Relaxed structures from a DFT study of CHCCHC adsorbed on Si-terminated HfSi(210) (axes b < c < a)

They can include metastable forms and reference structures, such as a clean host or a free molecule. Learned potentials proposed many of the starting structures, and made any amorphous part.

A slab (C4H2Hf24Si24), relaxed in rev-vdW-DF2 with the first 20 atoms held:
54
Lattice="11.48 0 0 -4.7718 9.3161 0 0 0 22.5" pbc="T T F"
Si 0.788 1.233 6
Si 4.815 4.577 6
Si -1.598 5.891 6
Si 2.429 9.235 6
Hf 9.566 1.217 6.156
Hf 3.223 2.393 6.156
Hf 7.18 5.875 6.156
Hf 0.837 7.051 6.156
Hf 6.514 2.595 6.669
Hf 0.172 3.771 6.669
Hf 4.129 7.253 6.669
Hf -2.214 8.428 6.669
Si 4.923 0.411 6.825
Si 8.95 3.754 6.825
Si 2.537 5.069 6.825
Si 6.564 8.412 6.825
Si 2.329 3.303 8.543
Si 7.395 4.618 8.543
Si -0.057 7.961 8.543
Si 5.009 9.276 8.543
Hf 0.741 1.113 8.764
Hf 4.693 4.602 8.756
Hf -1.636 5.764 8.758
Hf 2.292 9.261 8.757
Hf 9.181 2.489 9.246
Hf 1.644 5.99 9.248
Hf 4.055 1.328 9.305
Hf 6.791 7.141 9.252
Si 4.072 7.174 9.341
Si -2.311 8.417 9.335
Si 6.467 2.515 9.383
Si 0.078 3.764 9.386
Hf 2.249 3.346 11.166
Hf 7.382 4.522 11.184
Si 2.649 7.938 11.23
Hf -0.166 7.956 11.209
Hf 5.026 9.188 11.188
Si 4.964 3.338 11.269
Si -2.586 6.731 11.258
Si -0.134 2.094 11.371
Hf 1.57 0.066 11.621
Hf 4.42 5.897 11.618
Hf 6.688 1.149 11.742
Hf -0.737 4.818 11.773
Si 9.035 2.533 12.056
Si 1.787 5.809 12.107
Si 6.665 7.207 12.083
Si 3.885 1.267 12.159
C 0.215 6.424 12.937
C 0.705 8.895 13.173
C 5.276 0.948 13.482
C 0.127 7.694 13.615
H -0.658 7.801 14.381
H 5.263 1.382 14.489

A slab (C4H2Hf24Si24), relaxed in rev-vdW-DF2 with the first 20 atoms held:
54
Lattice="11.48 0 0 -4.7718 9.3161 0 0 0 22.5" pbc="T T F"
Si 0.788 1.233 6
Si 4.815 4.577 6
Si -1.598 5.891 6
Si 2.429 9.235 6
Hf 9.566 1.217 6.156
Hf 3.223 2.393 6.156
Hf 7.18 5.875 6.156
Hf 0.837 7.051 6.156
Hf 6.514 2.595 6.669
Hf 0.172 3.771 6.669
Hf 4.129 7.253 6.669
Hf -2.214 8.428 6.669
Si 4.923 0.411 6.825
Si 8.95 3.754 6.825
Si 2.537 5.069 6.825
Si 6.564 8.412 6.825
Si 2.329 3.303 8.543
Si 7.395 4.618 8.543
Si -0.057 7.961 8.543
Si 5.009 9.276 8.543
Hf 2.302 9.279 8.737
Hf 0.739 1.114 8.754
Hf 4.696 4.592 8.759
Hf -1.632 5.769 8.752
Hf 4.034 1.348 9.232
Hf 9.176 2.481 9.242
Hf 1.64 5.984 9.238
Hf 6.808 7.148 9.252
Si 4.084 7.162 9.33
Si -2.301 8.431 9.338
Si 6.468 2.518 9.425
Si 0.07 3.763 9.374
Hf 2.259 3.336 11.154
Hf 7.404 4.537 11.192
Si 2.668 7.925 11.161
Hf 5.045 9.196 11.19
Si -2.545 6.758 11.269
Hf -0.103 8.033 11.285
Si -0.131 2.099 11.366
Si 4.997 3.315 11.373
Hf 1.599 0.096 11.612
Hf 4.443 5.904 11.612
Hf -0.733 4.808 11.75
Hf 6.71 1.114 11.898
Si 3.898 1.28 11.994
Si 9.056 2.544 12.049
Si 1.789 5.83 12.072
Si 6.693 7.213 12.075
C 0.174 6.41 12.937
C 1.05 8.714 13.417
C 0.185 7.614 13.689
C 6.538 0.399 13.939
H -0.596 7.789 14.445
H 6.856 0.464 14.984

A slab (C4H2Hf24Si24), relaxed in rev-vdW-DF2 with the first 20 atoms held:
54
Lattice="11.48 0 0 -4.7718 9.3161 0 0 0 22.5" pbc="T T F"
Si 0.788 1.233 6
Si 4.815 4.577 6
Si -1.598 5.891 6
Si 2.429 9.235 6
Hf 9.566 1.217 6.156
Hf 3.223 2.393 6.156
Hf 7.18 5.875 6.156
Hf 0.837 7.051 6.156
Hf 6.514 2.595 6.669
Hf 0.172 3.771 6.669
Hf 4.129 7.253 6.669
Hf -2.214 8.428 6.669
Si 4.923 0.411 6.825
Si 8.95 3.754 6.825
Si 2.537 5.069 6.825
Si 6.564 8.412 6.825
Si 2.329 3.303 8.543
Si 7.395 4.618 8.543
Si -0.057 7.961 8.543
Si 5.009 9.276 8.543
Hf 2.299 9.265 8.735
Hf 0.751 1.105 8.755
Hf 4.682 4.629 8.752
Hf -1.648 5.76 8.764
Hf 4.015 1.316 9.23
Hf 1.631 5.99 9.245
Si 6.448 2.525 9.348
Hf 9.183 2.475 9.266
Hf 6.773 7.138 9.316
Si 0.077 3.749 9.352
Si 4.052 7.194 9.384
Si -2.317 8.398 9.363
Hf 4.958 9.292 11.148
Hf 2.246 3.345 11.182
Si 4.886 3.281 11.208
Hf 7.362 4.514 11.231
Hf -0.118 8.001 11.183
Si -0.103 2.1 11.327
Si -2.502 6.762 11.374
Si 2.592 7.972 11.362
Hf 1.647 0.15 11.625
Hf 6.766 1.28 11.644
Hf -0.76 4.753 11.63
Hf 4.471 5.87 11.701
Si 4.029 1.202 12.068
Si 9.089 2.558 12.119
Si 1.654 5.856 12.068
Si 6.681 7.447 12.115
C 7.211 2.906 12.895
C 6.205 5.129 13.153
C 5.848 6.441 13.495
C 7.049 4.122 13.628
H 7.722 4.351 14.468
H 5.633 6.821 14.5

A slab (C4H2Hf24Si24), relaxed in rev-vdW-DF2 with the first 20 atoms held:
54
Lattice="11.48 0 0 -4.7718 9.3161 0 0 0 22.5" pbc="T T F"
Si 0.788 1.233 6
Si 4.815 4.577 6
Si -1.598 5.891 6
Si 2.429 9.235 6
Hf 9.566 1.217 6.156
Hf 3.223 2.393 6.156
Hf 7.18 5.875 6.156
Hf 0.837 7.051 6.156
Hf 6.514 2.595 6.669
Hf 0.172 3.771 6.669
Hf 4.129 7.253 6.669
Hf -2.214 8.428 6.669
Si 4.923 0.411 6.825
Si 8.95 3.754 6.825
Si 2.537 5.069 6.825
Si 6.564 8.412 6.825
Si 2.329 3.303 8.543
Si 7.395 4.618 8.543
Si -0.057 7.961 8.543
Si 5.009 9.276 8.543
Hf 4.69 4.629 8.748
Hf 2.295 9.28 8.745
Hf 0.724 1.122 8.753
Hf -1.665 5.777 8.802
Hf 4.03 1.345 9.225
Hf 9.181 2.481 9.245
Hf 1.641 5.996 9.225
Hf 6.784 7.132 9.298
Si -2.32 8.444 9.316
Si 6.453 2.532 9.35
Si 0.074 3.773 9.357
Si 4.059 7.197 9.361
Hf 2.248 3.346 11.167
Hf -0.136 8.037 11.168
Hf 4.953 9.2 11.172
Si -0.145 2.083 11.344
Si 4.926 3.298 11.25
Si -2.506 6.816 11.345
Hf 7.364 4.551 11.352
Si 2.547 8.003 11.357
Hf 1.635 0.144 11.602
Hf 6.732 1.255 11.616
Hf -0.801 4.747 11.694
Hf 4.305 5.895 11.729
Si 9.049 2.45 12.011
Si 1.6 5.871 12.042
Si 4.003 1.225 12.069
Si 6.666 7.408 12.112
C -2.416 5.515 12.834
C 6.677 5.87 13.272
C 5.473 5.167 13.427
C 7.968 5.352 13.668
H 5.455 4.34 14.153
H 8.009 4.671 14.532

A slab (C4H2Hf24Si24), relaxed in rev-vdW-DF2 with the first 20 atoms held:
54
Lattice="11.48 0 0 -4.7718 9.3161 0 0 0 22.5" pbc="T T F"
Si 0.788 1.233 6
Si 4.815 4.577 6
Si -1.598 5.891 6
Si 2.429 9.235 6
Hf 9.566 1.217 6.156
Hf 3.223 2.393 6.156
Hf 7.18 5.875 6.156
Hf 0.837 7.051 6.156
Hf 6.514 2.595 6.669
Hf 0.172 3.771 6.669
Hf 4.129 7.253 6.669
Hf -2.214 8.428 6.669
Si 4.923 0.411 6.825
Si 8.95 3.754 6.825
Si 2.537 5.069 6.825
Si 6.564 8.412 6.825
Si 2.329 3.303 8.543
Si 7.395 4.618 8.543
Si -0.057 7.961 8.543
Si 5.009 9.276 8.543
Hf 0.727 1.116 8.733
Hf -1.622 5.752 8.733
Hf 2.292 9.278 8.746
Hf 4.674 4.618 8.77
Hf 4.021 1.353 9.234
Hf 9.164 2.484 9.235
Si 6.434 2.532 9.34
Si 0.08 3.743 9.34
Hf 1.634 5.987 9.284
Hf 6.794 7.168 9.337
Si -2.308 8.428 9.33
Si 4.048 7.191 9.379
Si -2.607 6.586 11.1
Hf 2.204 3.324 11.19
Hf 7.291 4.453 11.171
Hf -0.188 8.003 11.233
Hf 4.943 9.222 11.182
Si -0.171 2.055 11.328
Si 2.548 7.999 11.275
Si 4.894 3.332 11.384
Hf 1.554 0.052 11.64
Hf 6.696 1.243 11.612
Hf -0.801 4.707 11.627
Hf 4.318 5.909 11.674
Si 3.945 1.246 12.057
Si 8.989 2.52 12.071
Si 1.669 5.81 12.217
Si 6.564 7.209 12.227
C 0.03 6.369 12.804
C -2.209 7.365 12.841
C -3.462 7.882 13.335
C -0.944 7.143 13.482
H -3.629 8.058 14.405
H -0.784 7.582 14.479
